Relaxed surfaces of BiSnSe2I (Pnma)

Miller indices refer to the conventional cell with roughly a = 10.4 Å, b = 4.2 Å, c = 15.0 Å. A slab's termination, or an adsorbate's site, needn't be the most stable one. Unless it was free, the lattice is the bulk crystal's, which may come from another functional.

A (001) slab (4 Bi, 4 I, 8 Se and 4 Sn atoms), relaxed in r2SCAN+rVV10:
20
Lattice="4.2141 0 0 0 10.3721 0 0 0 28.4565" pbc="T T F"
I 1.054 8.589 7.188
Sn 3.161 0.098 8.74
Se 3.161 5.138 8.709
Bi 1.054 6.7 9.764
Se 1.054 1.54 10.243
Se 3.161 8.771 10.881
Bi 3.161 3.617 11.167
Se 1.054 5.214 12.19
Sn 1.054 10.215 12.387
I 3.161 1.98 13.831
I 3.161 7.166 14.626
Sn 1.054 5.029 16.07
Se 1.054 0.028 16.267
Bi 3.161 8.803 17.289
Se 3.161 3.585 17.575
Se 1.054 6.726 18.213
Bi 1.054 1.514 18.692
Sn 3.161 5.284 19.717
Se 3.161 10.325 19.748
I 1.054 3.403 21.268
